Relaxed surfaces of Pd3Cu2S (P4132)

Miller indices refer to the conventional cell with roughly a = 7.0 Å. A slab's termination, or an adsorbate's site, needn't be the most stable one. Unless it was free, the lattice is the bulk crystal's, which may come from another functional.

A (110) slab (16 Cu, 24 Pd and 8 S atoms), relaxed in RPBE with the first 19 atoms held:
48
Lattice="7.2083 0 0 0 10.1941 0 0 0 24.4741" pbc="T T F"
Cu 0.492 0 10.385
Cu 1.31 7.646 10.385
Pd 6.776 2.88 10.631
Pd 2.234 4.765 10.631
Pd 5.838 7.977 11.294
Pd 3.172 9.862 11.294
Cu 4.097 2.549 11.541
Cu 4.914 5.097 11.541
Cu 5.899 0.696 12.237
S 0.901 3.823 12.237
Cu 3.112 6.949 12.237
Pd 1.37 1.606 12.569
Pd 0.432 6.04 12.569
Pd 0.901 8.92 12.9
S 2.703 0 13.511
Pd 6.307 3.212 13.511
Pd 2.703 4.434 13.511
S 6.307 7.646 13.511
Pd 4.505 8.92 14.122
S 0.901 8.92 6.972
Pd 0.408 0.891 7.943
Pd 1.394 6.755 7.943
S 6.132 2.634 8.086
S 2.879 5.012 8.086
Pd 0.901 3.823 8.285
Pd 6.522 8.437 8.59
Pd 2.488 9.403 8.59
Pd 4.505 3.823 9.23
Pd 4.977 0.988 9.47
Pd 4.033 6.658 9.47
S 4.505 8.92 9.553
Cu 2.299 1.837 9.721
Cu 6.711 5.809 9.721
Pd 4.045 1.773 14.189
Pd 4.966 5.873 14.189
Cu 6.797 0.714 14.661
Cu 2.213 6.932 14.661
Cu 1.319 2.618 15.232
Cu 0.483 5.028 15.232
Pd 6.955 7.65 15.682
Pd 2.055 10.19 15.682
Cu 4.848 0.178 16.235
Pd 5.963 2.75 16.161
Pd 3.047 4.896 16.161
Cu 4.163 7.467 16.235
Cu 3.327 2.174 16.69
Cu 5.683 5.471 16.69
S 4.505 3.823 17.682

A (110) slab (16 Cu, 24 Pd and 8 S atoms), relaxed in RPBE with the first 32 atoms held:
48
Lattice="7.2083 0 0 0 10.1941 0 0 0 24.4741" pbc="T T F"
S 4.505 3.823 5.542
Cu 3.327 2.174 6.534
Cu 5.683 5.471 6.534
Cu 4.848 0.178 6.99
Cu 4.163 7.467 6.99
Pd 5.963 2.75 7.063
Pd 3.047 4.896 7.063
Pd 6.955 7.65 7.542
Pd 2.055 10.19 7.542
Cu 1.319 2.618 7.993
Cu 0.483 5.028 7.993
Cu 6.797 0.714 8.563
Cu 2.213 6.932 8.563
Pd 4.045 1.773 9.035
Pd 4.966 5.873 9.035
Pd 4.505 8.92 9.102
S 2.703 0 9.713
Pd 6.307 3.212 9.713
Pd 2.703 4.434 9.713
S 6.307 7.646 9.713
Pd 0.901 8.92 10.324
Pd 1.37 1.606 10.655
Pd 0.432 6.04 10.655
Cu 5.899 0.696 10.987
S 0.901 3.823 10.987
Cu 3.112 6.949 10.987
Cu 4.097 2.549 11.683
Cu 4.914 5.097 11.683
Pd 5.838 7.977 11.93
Pd 3.172 9.862 11.93
Pd 6.776 2.88 12.593
Pd 2.234 4.765 12.593
Cu 0.478 0.009 12.733
Cu 1.325 7.637 12.733
Cu 2.296 1.838 13.484
Cu 6.714 5.807 13.484
S 4.505 8.92 13.668
Pd 4.966 0.99 13.752
Pd 4.045 6.655 13.752
Pd 4.505 3.823 13.993
Pd 6.538 8.446 14.596
Pd 2.472 9.394 14.596
Pd 0.901 3.823 14.936
S 6.129 2.635 15.136
S 2.881 5.011 15.136
Pd 0.402 0.886 15.213
Pd 1.4 6.76 15.213
S 0.901 8.92 16.222

A (110) slab with H added as an adsorbate (16 Cu, 1 H, 24 Pd and 8 S atoms), relaxed in RPBE with the first 32 atoms held:
49
Lattice="7.2083 0 0 0 10.1941 0 0 0 24.4741" pbc="T T F"
S 0.901 8.92 5.722
Pd 0.408 0.891 6.693
Pd 1.394 6.755 6.693
S 6.132 2.634 6.836
S 2.879 5.012 6.836
Pd 0.901 3.823 7.035
Pd 6.522 8.437 7.34
Pd 2.488 9.403 7.34
Pd 4.505 3.823 7.98
Pd 4.977 0.988 8.22
Pd 4.033 6.658 8.22
S 4.505 8.92 8.303
Cu 2.299 1.837 8.471
Cu 6.711 5.809 8.471
Cu 0.492 0 9.135
Cu 1.31 7.646 9.135
Pd 6.776 2.88 9.381
Pd 2.234 4.765 9.381
Pd 5.838 7.977 10.044
Pd 3.172 9.862 10.044
Cu 4.097 2.549 10.291
Cu 4.914 5.097 10.291
Cu 5.899 0.696 10.987
S 0.901 3.823 10.987
Cu 3.112 6.949 10.987
Pd 1.37 1.606 11.319
Pd 0.432 6.04 11.319
Pd 0.901 8.92 11.65
S 2.703 0 12.261
Pd 6.307 3.212 12.261
Pd 2.703 4.434 12.261
S 6.307 7.646 12.261
Pd 4.505 8.92 12.583
Pd 4.066 1.735 12.951
Pd 4.944 5.911 12.951
Cu 6.874 0.713 13.436
Cu 2.136 6.933 13.436
Cu 1.387 2.635 13.97
Cu 0.415 5.011 13.97
Pd 6.913 8.172 14.431
Pd 2.098 9.668 14.431
Cu 4.894 0.011 14.882
Pd 5.995 2.816 14.886
Pd 3.016 4.829 14.886
Cu 4.116 7.635 14.882
Cu 3.419 2.081 15.422
Cu 5.592 5.565 15.422
H 0.901 8.92 15.537
S 4.505 3.823 16.4

A (110) slab with H added as an adsorbate (16 Cu, 1 H, 24 Pd and 8 S atoms), relaxed in RPBE with the first 32 atoms held:
49
Lattice="7.2083 0 0 0 10.1941 0 0 0 24.4741" pbc="T T F"
S 0.901 8.92 5.722
Pd 0.408 0.891 6.693
Pd 1.394 6.755 6.693
S 6.132 2.634 6.836
S 2.879 5.012 6.836
Pd 0.901 3.823 7.035
Pd 6.522 8.437 7.34
Pd 2.488 9.403 7.34
Pd 4.505 3.823 7.98
Pd 4.977 0.988 8.22
Pd 4.033 6.658 8.22
S 4.505 8.92 8.303
Cu 2.299 1.837 8.471
Cu 6.711 5.809 8.471
Cu 0.492 0 9.135
Cu 1.31 7.646 9.135
Pd 6.776 2.88 9.381
Pd 2.234 4.765 9.381
Pd 5.838 7.977 10.044
Pd 3.172 9.862 10.044
Cu 4.097 2.549 10.291
Cu 4.914 5.097 10.291
Cu 5.899 0.696 10.987
S 0.901 3.823 10.987
Cu 3.112 6.949 10.987
Pd 1.37 1.606 11.319
Pd 0.432 6.04 11.319
Pd 0.901 8.92 11.65
S 2.703 0 12.261
Pd 6.307 3.212 12.261
Pd 2.703 4.434 12.261
S 6.307 7.646 12.261
Pd 4.359 8.738 12.597
Pd 4.095 1.727 12.917
Pd 5.017 5.794 12.969
Cu 6.846 0.755 13.399
Cu 2.183 6.904 13.406
Cu 1.378 2.622 13.995
Cu 0.459 5.01 14.001
Pd 2.068 10.13 14.425
Pd 6.841 7.612 14.515
Cu 4.87 10.177 14.8
Pd 5.996 2.8 14.889
Pd 3.083 4.845 14.891
Cu 4.14 7.504 14.893
Cu 3.42 2.105 15.403
Cu 5.709 5.55 15.662
H 6.689 6.899 16.063
S 4.521 3.804 16.429

A (110) slab with H added as an adsorbate (16 Cu, 1 H, 24 Pd and 8 S atoms), relaxed in RPBE with the first 32 atoms held:
49
Lattice="7.2083 0 0 0 10.1941 0 0 0 24.4741" pbc="T T F"
S 0.901 8.92 5.722
Pd 0.408 0.891 6.693
Pd 1.394 6.755 6.693
S 6.132 2.634 6.836
S 2.879 5.012 6.836
Pd 0.901 3.823 7.035
Pd 6.522 8.437 7.34
Pd 2.488 9.403 7.34
Pd 4.505 3.823 7.98
Pd 4.977 0.988 8.22
Pd 4.033 6.658 8.22
S 4.505 8.92 8.303
Cu 2.299 1.837 8.471
Cu 6.711 5.809 8.471
Cu 0.492 0 9.135
Cu 1.31 7.646 9.135
Pd 6.776 2.88 9.381
Pd 2.234 4.765 9.381
Pd 5.838 7.977 10.044
Pd 3.172 9.862 10.044
Cu 4.097 2.549 10.291
Cu 4.914 5.097 10.291
Cu 5.899 0.696 10.987
S 0.901 3.823 10.987
Cu 3.112 6.949 10.987
Pd 1.37 1.606 11.319
Pd 0.432 6.04 11.319
Pd 0.901 8.92 11.65
S 2.703 0 12.261
Pd 6.307 3.212 12.261
Pd 2.703 4.434 12.261
S 6.307 7.646 12.261
Pd 4.354 8.732 12.573
Pd 4.1 1.717 12.93
Pd 5.035 5.79 12.953
Cu 6.864 0.753 13.421
Cu 2.241 6.93 13.447
Cu 1.398 2.624 14.002
Cu 0.471 5.037 13.998
Pd 2.074 10.074 14.42
Pd 6.902 7.845 14.485
Cu 4.893 10.159 14.796
Pd 6.021 2.85 14.888
Pd 3.061 4.816 14.893
Cu 4.237 7.533 14.937
Cu 3.447 2.077 15.411
Cu 5.68 5.562 15.586
H 5.875 7.259 15.843
S 4.529 3.801 16.426

A (110) slab with H added as an adsorbate (16 Cu, 1 H, 24 Pd and 8 S atoms), relaxed in RPBE with the first 32 atoms held:
49
Lattice="7.2083 0 0 0 10.1941 0 0 0 24.4741" pbc="T T F"
S 0.901 8.92 5.722
Pd 0.408 0.891 6.693
Pd 1.394 6.755 6.693
S 6.132 2.634 6.836
S 2.879 5.012 6.836
Pd 0.901 3.823 7.035
Pd 6.522 8.437 7.34
Pd 2.488 9.403 7.34
Pd 4.505 3.823 7.98
Pd 4.977 0.988 8.22
Pd 4.033 6.658 8.22
S 4.505 8.92 8.303
Cu 2.299 1.837 8.471
Cu 6.711 5.809 8.471
Cu 0.492 0 9.135
Cu 1.31 7.646 9.135
Pd 6.776 2.88 9.381
Pd 2.234 4.765 9.381
Pd 5.838 7.977 10.044
Pd 3.172 9.862 10.044
Cu 4.097 2.549 10.291
Cu 4.914 5.097 10.291
Cu 5.899 0.696 10.987
S 0.901 3.823 10.987
Cu 3.112 6.949 10.987
Pd 1.37 1.606 11.319
Pd 0.432 6.04 11.319
Pd 0.901 8.92 11.65
S 2.703 0 12.261
Pd 6.307 3.212 12.261
Pd 2.703 4.434 12.261
S 6.307 7.646 12.261
Pd 4.651 9.137 12.546
Pd 4.012 1.794 12.898
Pd 4.635 6.295 12.997
Cu 6.83 0.743 13.371
Cu 1.91 6.923 13.432
Cu 1.291 2.622 13.994
Cu 0.034 4.929 13.995
Cu 4.686 4.056 14.066
Pd 6.825 8.495 14.346
Pd 2.011 10.118 14.438
H 1.117 6.005 14.794
Cu 3.756 8.017 14.787
Cu 4.832 0.112 14.926
Pd 2.469 4.951 15.126
Pd 6.141 2.402 15.219
Cu 3.234 2.015 15.478
S 4.268 3.786 16.251

A (110) slab (16 Cu, 24 Pd and 8 S atoms), relaxed in RPBE with the first 32 atoms held:
48
Lattice="7.2083 0 0 0 10.1941 0 0 0 24.4741" pbc="T T F"
S 0.901 8.92 5.722
Pd 0.408 0.891 6.693
Pd 1.394 6.755 6.693
S 6.132 2.634 6.836
S 2.879 5.012 6.836
Pd 0.901 3.823 7.035
Pd 6.522 8.437 7.34
Pd 2.488 9.403 7.34
Pd 4.505 3.823 7.98
Pd 4.977 0.988 8.22
Pd 4.033 6.658 8.22
S 4.505 8.92 8.303
Cu 2.299 1.837 8.471
Cu 6.711 5.809 8.471
Cu 0.492 0 9.135
Cu 1.31 7.646 9.135
Pd 6.776 2.88 9.381
Pd 2.234 4.765 9.381
Pd 5.838 7.977 10.044
Pd 3.172 9.862 10.044
Cu 4.097 2.549 10.291
Cu 4.914 5.097 10.291
Cu 5.899 0.696 10.987
S 0.901 3.823 10.987
Cu 3.112 6.949 10.987
Pd 1.37 1.606 11.319
Pd 0.432 6.04 11.319
Pd 0.901 8.92 11.65
S 2.703 0 12.261
Pd 6.307 3.212 12.261
Pd 2.703 4.434 12.261
S 6.307 7.646 12.261
Pd 4.514 8.93 12.568
Pd 4.04 1.779 12.935
Pd 4.965 5.87 12.929
Cu 6.825 0.72 13.407
Cu 2.183 6.918 13.409
Cu 1.351 2.613 13.992
Cu 0.457 5.023 13.993
Pd 6.949 7.708 14.432
Pd 2.058 10.121 14.43
Cu 4.835 0.05 14.856
Pd 5.976 2.763 14.897
Pd 3.039 4.87 14.895
Cu 4.177 7.592 14.851
Cu 3.371 2.12 15.438
Cu 5.641 5.519 15.429
S 4.51 3.821 16.412
